Relaxed structures from a DFT study of Mg on Si's site at the 30° Shockley partial in Si (Fd-3m)

They can include metastable forms and reference structures, such as a clean host or a free molecule. Learned potentials proposed many of the starting structures, and made any amorphous part.

The defect in the dipole's cell (MgSi575, charge -2), relaxed in r2SCAN:
576
Lattice="20.5541 -18.8822 0.9265 19.5229 18.8822 -0.7957 0 0 15.3992" pbc="T T T"
Si 11.99 9.034 -0.323
Si 27.567 9.825 -0.257
Si 16.5 5.888 -0.153
Si 25.386 6.668 -0.165
Si 25.362 9.017 -0.18
Si 14.23 9.82 -0.209
Si 14.246 12.188 -0.196
Si 16.552 3.532 -0.084
Si 23.232 3.528 -0.062
Si 23.175 5.881 -0.119
Si 18.725 6.67 -0.122
Si 18.703 9.027 -0.141
Si 20.928 9.808 -0.134
Si 20.934 12.166 -0.109
Si 16.489 12.968 -0.124
Si 23.154 12.95 -0.131
Si 16.539 15.332 -0.052
Si 23.189 15.307 -0.068
Si 21.022 2.74 -0.042
Si 18.786 16.114 -0.024
Si 12.381 -0.411 0.142
Si 18.915 -0.399 0.085
Si 14.552 0.39 0.07
Si 21.119 0.386 0.068
Si 12.422 -2.779 0.268
Si 25.764 -2.749 0.257
Si 28.059 -6.704 0.397
Si 10.287 -6.034 0.439
Si 10.283 -3.726 0.438
Si 30.287 -3.528 0.427
Si 30.275 -5.885 0.49
Si 8.046 -6.726 0.559
Si 32.529 -2.881 0.693
Si 5.874 -2.772 0.672
Si 5.954 -0.391 0.849
Si 3.79 0.408 0.939
Si 39.533 -0.399 1.069
Si 37.336 0.398 1.117
Mg 32.753 -0.411 1.181
Si 4.063 2.763 1.162
Si 6.332 3.529 1.244
Si 6.376 5.893 1.319
Si 33.125 3.576 1.44
Si 33.13 5.919 1.482
Si 8.626 6.647 1.518
Si 28.705 6.715 1.624
Si 28.687 9.052 1.638
Si 10.873 9.849 1.575
Si 9.188 -0.623 1.718
Si 10.951 2.695 1.68
Si 30.905 2.847 1.704
Si 13.136 5.881 1.678
Si 26.509 5.89 1.748
Si 15.354 9.032 1.728
Si 13.175 3.518 1.762
Si 26.558 3.536 1.805
Si 19.843 5.882 1.812
Si 15.367 6.671 1.755
Si 22.061 6.664 1.805
Si 22.036 9.017 1.788
Si 17.585 9.816 1.779
Si 24.253 9.799 1.754
Si 24.252 12.148 1.775
Si 17.598 12.177 1.802
Si 19.83 12.958 1.823
Si 17.682 2.743 1.864
Si 24.357 2.741 1.863
Si 19.899 3.526 1.872
Si 19.878 15.316 1.891
Si 22.107 16.108 1.88
Si 15.598 -0.401 2.043
Si 22.275 -0.4 1.983
Si 28.787 -0.367 2.001
Si 11.248 0.368 2.039
Si 17.803 0.39 2.007
Si 24.481 0.385 1.953
Si 17.953 -16.112 2.096
Si 20.181 -15.322 2.078
Si 20.18 -3.536 2.115
Si 15.726 -2.754 2.13
Si 22.397 -2.754 2.121
Si 20.238 -12.963 2.152
Si 15.816 -12.164 2.206
Si 22.466 -12.181 2.168
Si 15.819 -9.815 2.232
Si 22.485 -9.821 2.198
Si 18.036 -9.028 2.194
Si 24.715 -9.043 2.244
Si 18.015 -6.675 2.181
Si 24.706 -6.68 2.224
Si 13.57 -5.907 2.245
Si 20.232 -5.891 2.171
Si 13.528 -3.554 2.194
Si 26.906 -3.529 2.221
Si 26.935 -5.894 2.296
Si 9.169 -2.883 2.329
Si 29.127 -2.7 2.285
Si 29.199 -9.854 2.401
Si 11.387 -9.065 2.354
Si 11.374 -6.728 2.374
Si 31.444 -6.651 2.449
Si 30.8 0.628 2.44
Si 6.94 -5.955 2.502
Si 6.96 -3.617 2.546
Si 33.693 -5.879 2.65
Si 33.694 -3.513 2.658
Si 7.259 0.366 2.697
Si 35.967 -2.737 2.792
Si 2.718 -0.405 2.856
Si 0.528 0.398 2.907
Si 36.241 -0.38 3.046
Si 34.105 0.494 3.184
Si 7.479 2.706 3.151
Si 34.214 2.821 3.359
Si 32.028 6.713 3.427
Si 9.749 3.433 3.537
Si 9.754 5.824 3.476
Si 11.992 9.032 3.526
Si 29.801 3.731 3.57
Si 29.783 6.036 3.569
Si 11.989 6.652 3.575
Si 14.232 9.814 3.644
Si 27.582 9.81 3.591
Si 14.32 2.736 3.728
Si 27.665 2.759 3.732
Si 16.495 5.884 3.697
Si 23.184 5.88 3.727
Si 18.721 6.667 3.727
Si 25.395 6.671 3.679
Si 18.704 9.026 3.705
Si 25.368 9.022 3.668
Si 20.929 9.809 3.714
Si 14.247 12.181 3.653
Si 20.941 12.168 3.736
Si 16.485 12.969 3.726
Si 23.165 12.951 3.715
Si 21.029 2.741 3.806
Si 16.546 3.526 3.767
Si 23.238 3.525 3.783
Si 16.523 15.334 3.783
Si 23.213 15.31 3.776
Si 18.775 16.111 3.828
Si 18.957 -0.398 3.922
Si 25.488 -0.402 3.948
Si 21.16 0.388 3.906
Si 27.651 0.389 3.882
Si 21.273 -16.116 3.995
Si 23.515 -15.322 4.021
Si 19.057 -2.751 4.03
Si 12.23 -0.429 4.048
Si 14.441 0.386 3.95
Si 16.892 -15.287 4.054
Si 23.575 -12.963 4.095
Si 16.926 -12.942 4.115
Si 19.141 -12.162 4.086
Si 19.148 -9.809 4.117
Si 21.37 -9.03 4.12
Si 21.349 -6.675 4.106
Si 16.902 -5.892 4.108
Si 23.573 -5.899 4.134
Si 16.849 -3.54 4.055
Si 23.524 -3.543 4.07
Si 12.416 -2.775 4.125
Si 25.74 -2.748 4.107
Si 25.817 -12.187 4.161
Si 12.507 -9.838 4.248
Si 25.844 -9.819 4.182
Si 14.712 -9.03 4.167
Si 14.692 -6.681 4.158
Si 28.094 -6.654 4.247
Si 28.084 -9.035 4.297
Si 10.243 -5.914 4.295
Si 30.33 -5.823 4.338
Si 10.225 -3.554 4.301
Si 30.343 -3.43 4.273
Si 8.044 -6.726 4.409
Si 5.917 -2.791 4.513
Si 32.624 -2.688 4.608
Si 6.136 -0.43 4.635
Si 3.929 0.391 4.74
Si 30.888 0.648 4.819
Si 32.969 -0.354 5.027
Si 39.507 -0.407 4.959
Si 37.316 0.389 5.002
Si 4.085 2.756 5
Si 6.347 3.521 5.076
Si 6.387 5.889 5.159
Si 33.131 3.653 5.285
Si 33.132 5.978 5.345
Si 30.928 2.905 5.422
Si 8.632 6.649 5.361
Si 10.875 9.851 5.422
Si 10.925 2.68 5.545
Si 13.128 5.869 5.53
Si 28.691 6.734 5.526
Si 28.683 9.067 5.518
Si 13.161 3.502 5.616
Si 26.545 3.544 5.649
Si 26.498 5.898 5.606
Si 15.364 6.658 5.607
Si 22.063 6.662 5.65
Si 15.355 9.02 5.576
Si 22.037 9.016 5.634
Si 17.586 9.811 5.625
Si 24.253 9.796 5.602
Si 24.249 12.145 5.628
Si 17.604 12.173 5.643
Si 28.949 -0.349 5.74
Si 17.687 2.742 5.709
Si 24.345 2.745 5.722
Si 19.902 3.527 5.719
Si 19.846 5.881 5.658
Si 19.837 12.955 5.669
Si 19.888 15.313 5.73
Si 22.12 16.107 5.719
Si 15.633 -0.401 5.849
Si 17.829 0.39 5.827
Si 20.181 -15.32 5.937
Si 22.228 -0.402 5.874
Si 24.416 0.39 5.861
Si 17.956 -16.121 5.954
Si 20.235 -12.962 6.004
Si 22.464 -12.174 6.021
Si 22.487 -9.815 6.048
Si 18.038 -9.022 6.047
Si 18.013 -6.671 6.037
Si 20.229 -5.89 6.025
Si 13.534 -3.557 6.043
Si 20.174 -3.537 5.97
Si 15.731 -2.755 5.972
Si 22.388 -2.754 5.976
Si 11.095 0.348 5.988
Si 15.826 -12.147 6.055
Si 15.823 -9.802 6.085
Si 24.72 -9.033 6.095
Si 24.714 -6.67 6.072
Si 13.574 -5.909 6.088
Si 26.948 -5.877 6.144
Si 26.915 -3.509 6.065
Si 29.149 -2.685 6.131
Si 29.203 -9.849 6.247
Si 11.386 -9.067 6.178
Si 11.377 -6.731 6.175
Si 31.444 -6.647 6.302
Si 9.144 -2.873 6.306
Si 6.935 -5.959 6.356
Si 6.943 -3.622 6.424
Si 33.69 -5.883 6.493
Si 33.719 -3.509 6.551
Si 7.101 0.394 6.647
Si 35.986 -2.755 6.655
Si 2.794 -0.406 6.655
Si 0.604 0.395 6.715
Si 36.149 -0.389 6.911
Si 9.149 -0.621 6.961
Si 33.931 0.42 7.029
Si 7.452 2.725 7.019
Si 34.157 2.783 7.175
Si 9.748 5.832 7.328
Si 32.023 6.735 7.289
Si 9.735 3.443 7.391
Si 29.847 3.571 7.415
Si 29.822 5.926 7.411
Si 11.986 6.652 7.424
Si 11.992 9.033 7.373
Si 27.563 9.831 7.446
Si 16.504 5.878 7.542
Si 25.382 6.67 7.534
Si 25.36 9.02 7.521
Si 14.233 9.814 7.483
Si 14.254 12.185 7.493
Si 14.333 2.735 7.574
Si 27.659 2.77 7.575
Si 16.555 3.525 7.614
Si 23.228 3.53 7.638
Si 23.171 5.883 7.582
Si 18.726 6.668 7.575
Si 18.706 9.026 7.554
Si 20.93 9.806 7.563
Si 20.938 12.163 7.587
Si 23.159 12.948 7.566
Si 16.498 12.958 7.57
Si 16.553 15.319 7.637
Si 23.193 15.305 7.629
Si 27.826 0.42 7.67
Si 21.019 2.741 7.66
Si 18.799 16.107 7.671
Si 21.294 -16.117 7.837
Si 12.383 -0.412 7.842
Si 18.907 -0.398 7.791
Si 25.619 -0.393 7.755
Si 14.554 0.388 7.77
Si 21.108 0.386 7.777
Si 16.861 -15.321 7.899
Si 23.533 -15.324 7.861
Si 23.583 -12.964 7.939
Si 19.129 -12.175 7.938
Si 16.839 -3.537 7.908
Si 23.531 -3.535 7.917
Si 19.046 -2.751 7.883
Si 16.907 -12.962 7.965
Si 25.825 -12.192 8.005
Si 19.144 -9.818 7.966
Si 25.846 -9.823 8.029
Si 14.705 -9.029 8.021
Si 21.368 -9.033 7.97
Si 14.681 -6.681 8.013
Si 21.354 -6.675 7.955
Si 16.891 -5.89 7.96
Si 23.58 -5.893 7.981
Si 12.423 -2.779 7.967
Si 25.756 -2.745 7.955
Si 12.488 -9.806 8.107
Si 28.084 -9.038 8.145
Si 28.089 -6.657 8.098
Si 10.286 -6.033 8.138
Si 10.284 -3.726 8.137
Si 30.326 -3.438 8.134
Si 30.324 -5.831 8.194
Si 8.045 -6.721 8.261
Si 5.878 -2.774 8.369
Si 32.602 -2.713 8.494
Si 5.969 -0.393 8.544
Si 3.811 0.409 8.632
Si 39.561 -0.407 8.753
Si 37.367 0.392 8.796
Si 4.071 2.764 8.86
Si 6.337 3.531 8.942
Si 32.82 -0.372 8.952
Si 6.38 5.895 9.017
Si 33.121 3.61 9.144
Si 33.13 5.949 9.187
Si 8.628 6.649 9.215
Si 28.696 6.727 9.332
Si 28.683 9.063 9.345
Si 10.876 9.843 9.271
Si 9.191 -0.624 9.418
Si 10.952 2.693 9.379
Si 30.911 2.877 9.374
Si 13.137 5.878 9.375
Si 15.371 6.659 9.447
Si 15.361 9.016 9.415
Si 13.175 3.515 9.46
Si 26.551 3.544 9.506
Si 19.841 5.883 9.512
Si 26.503 5.898 9.451
Si 22.059 6.665 9.506
Si 22.035 9.018 9.489
Si 17.589 9.809 9.475
Si 24.252 9.8 9.455
Si 24.251 12.149 9.476
Si 17.605 12.17 9.498
Si 19.836 12.952 9.52
Si 17.681 2.742 9.566
Si 24.351 2.745 9.565
Si 19.898 3.528 9.573
Si 19.886 15.309 9.589
Si 22.114 16.105 9.577
Si 15.595 -0.4 9.747
Si 22.269 -0.4 9.691
Si 28.833 -0.373 9.666
Si 11.25 0.367 9.738
Si 17.798 0.391 9.712
Si 24.474 0.39 9.663
Si 17.966 -16.12 9.793
Si 20.191 -15.323 9.776
Si 20.176 -3.536 9.815
Si 15.725 -2.753 9.832
Si 22.392 -2.753 9.822
Si 20.239 -12.965 9.85
Si 15.821 -12.159 9.908
Si 22.469 -12.18 9.867
Si 15.82 -9.81 9.933
Si 22.486 -9.82 9.897
Si 18.036 -9.027 9.894
Si 24.719 -9.04 9.943
Si 18.014 -6.674 9.881
Si 24.709 -6.677 9.922
Si 13.569 -5.903 9.947
Si 20.23 -5.891 9.871
Si 13.527 -3.551 9.895
Si 26.904 -3.523 9.919
Si 26.94 -5.888 9.998
Si 9.17 -2.883 10.029
Si 29.131 -2.704 9.999
Si 30.902 0.612 9.97
Si 29.202 -9.85 10.098
Si 11.382 -9.054 10.058
Si 11.371 -6.719 10.077
Si 31.45 -6.656 10.152
Si 6.94 -5.953 10.205
Si 6.96 -3.615 10.248
Si 33.702 -5.906 10.339
Si 33.741 -3.539 10.405
Si 7.263 0.364 10.399
Si 36.012 -2.771 10.497
Si 2.741 -0.408 10.543
Si 0.56 0.396 10.586
Si 36.3 -0.415 10.716
Si 34.128 0.379 10.772
Si 7.48 2.705 10.85
Si 34.201 2.757 11.015
Si 32.027 6.722 11.131
Si 9.749 3.431 11.235
Si 9.753 5.822 11.174
Si 11.991 9.024 11.223
Si 29.804 3.709 11.273
Si 29.79 6.021 11.261
Si 11.988 6.646 11.272
Si 14.238 9.788 11.325
Si 27.579 9.814 11.297
Si 14.261 12.145 11.336
Si 14.318 2.737 11.428
Si 27.661 2.767 11.431
Si 16.494 5.885 11.397
Si 23.182 5.883 11.43
Si 18.72 6.668 11.428
Si 25.393 6.675 11.383
Si 18.702 9.026 11.407
Si 25.366 9.025 11.371
Si 20.928 9.81 11.415
Si 20.94 12.168 11.439
Si 16.492 12.952 11.424
Si 23.164 12.952 11.416
Si 21.028 2.743 11.507
Si 16.545 3.527 11.468
Si 23.237 3.528 11.487
Si 16.539 15.313 11.504
Si 23.212 15.311 11.478
Si 18.786 16.103 11.525
Si 18.956 -0.397 11.626
Si 25.535 -0.398 11.631
Si 21.159 0.389 11.61
Si 27.714 0.398 11.573
Si 21.282 -16.117 11.692
Si 16.885 -15.322 11.746
Si 23.521 -15.322 11.718
Si 19.056 -2.751 11.731
Si 12.227 -0.428 11.75
Si 14.438 0.387 11.653
Si 16.916 -12.964 11.813
Si 23.577 -12.963 11.794
Si 19.134 -12.175 11.785
Si 19.144 -9.818 11.815
Si 21.367 -9.035 11.818
Si 21.348 -6.678 11.804
Si 16.902 -5.892 11.808
Si 23.573 -5.899 11.831
Si 16.849 -3.54 11.755
Si 23.523 -3.542 11.767
Si 12.415 -2.774 11.826
Si 25.743 -2.749 11.808
Si 25.819 -12.188 11.859
Si 12.506 -9.831 11.949
Si 25.844 -9.82 11.881
Si 14.712 -9.028 11.867
Si 14.692 -6.68 11.858
Si 28.093 -6.659 11.948
Si 28.084 -9.039 11.996
Si 10.241 -5.91 11.999
Si 30.333 -5.838 12.041
Si 10.223 -3.551 12.003
Si 30.353 -3.447 11.981
Si 8.043 -6.722 12.113
Si 5.916 -2.79 12.214
Si 32.646 -2.729 12.331
Si 6.134 -0.429 12.337
Si 3.926 0.389 12.443
Si 30.972 0.597 12.43
Si 39.538 -0.412 12.62
Si 33.05 -0.394 12.674
Si 37.362 0.385 12.683
Si 4.083 2.753 12.701
Si 6.346 3.517 12.775
Si 6.384 5.884 12.858
Si 33.145 3.614 12.968
Si 33.136 5.949 13.028
Si 30.948 2.851 13.102
Si 8.63 6.642 13.059
Si 10.872 9.837 13.12
Si 10.924 2.681 13.245
Si 13.126 5.871 13.231
Si 28.702 6.716 13.226
Si 28.688 9.054 13.215
Si 13.159 3.503 13.316
Si 26.503 5.897 13.305
Si 15.361 6.662 13.307
Si 15.353 9.025 13.278
Si 22.034 9.017 13.337
Si 17.585 9.811 13.329
Si 24.251 9.798 13.305
Si 24.246 12.147 13.331
Si 29.015 -0.365 13.423
Si 17.686 2.745 13.41
Si 24.351 2.744 13.421
Si 19.901 3.528 13.42
Si 26.551 3.543 13.356
Si 19.844 5.883 13.359
Si 22.062 6.664 13.352
Si 17.602 12.172 13.353
Si 19.834 12.956 13.371
Si 19.886 15.315 13.438
Si 22.117 16.109 13.421
Si 15.632 -0.401 13.549
Si 17.827 0.392 13.529
Si 20.184 -15.321 13.631
Si 22.251 -0.401 13.564
Si 24.45 0.389 13.551
Si 17.961 -16.125 13.654
Si 20.236 -12.963 13.702
Si 22.464 -12.176 13.719
Si 22.485 -9.817 13.746
Si 18.037 -9.026 13.745
Si 18.014 -6.674 13.735
Si 20.23 -5.891 13.724
Si 13.534 -3.557 13.743
Si 20.176 -3.537 13.668
Si 15.73 -2.755 13.672
Si 22.392 -2.754 13.675
Si 11.091 0.349 13.689
Si 15.825 -12.156 13.752
Si 15.822 -9.809 13.781
Si 24.717 -9.038 13.794
Si 24.711 -6.674 13.769
Si 13.575 -5.909 13.788
Si 26.943 -5.887 13.844
Si 26.914 -3.516 13.761
Si 29.15 -2.71 13.835
Si 29.198 -9.859 13.947
Si 11.387 -9.067 13.88
Si 11.377 -6.731 13.876
Si 31.441 -6.666 14.007
Si 9.142 -2.871 14.008
Si 6.933 -5.957 14.059
Si 6.941 -3.62 14.126
Si 33.706 -5.941 14.164
Si 33.73 -3.602 14.246
Si 35.978 -2.763 14.355
Si 2.775 -0.404 14.356
Si 0.58 0.393 14.418
Si 7.094 0.395 14.351
Si 36.217 -0.396 14.569
Si 34.074 0.436 14.605
Si 9.143 -0.619 14.663
Si 7.449 2.725 14.721
Si 34.19 2.77 14.852
Si 9.746 5.831 15.029
Si 32.033 6.712 14.981
Si 9.733 3.443 15.092
Si 29.87 3.528 15.119
Si 29.837 5.891 15.104
Si 11.984 6.653 15.127
Si 14.332 2.737 15.274
Si 27.672 2.761 15.273
Si 25.651 -0.397 15.446
Si 27.865 0.416 15.363
Si 21.284 -16.12 15.538
Si 16.869 -15.303 15.594
Si 23.523 -15.331 15.56
Si 23.574 -12.974 15.638
Si 19.135 -12.167 15.636
Si 16.841 -3.538 15.606
Si 23.537 -3.534 15.616
Si 19.049 -2.752 15.581
Si 16.917 -12.952 15.664
Si 25.814 -12.208 15.704
Si 19.149 -9.813 15.665
Si 25.831 -9.844 15.729
Si 14.706 -9.035 15.718
Si 21.372 -9.029 15.669
Si 14.682 -6.686 15.711
Si 21.357 -6.673 15.653
Si 16.892 -5.892 15.659
Si 23.583 -5.892 15.681
Si 12.492 -9.823 15.8
Si 28.063 -9.071 15.846
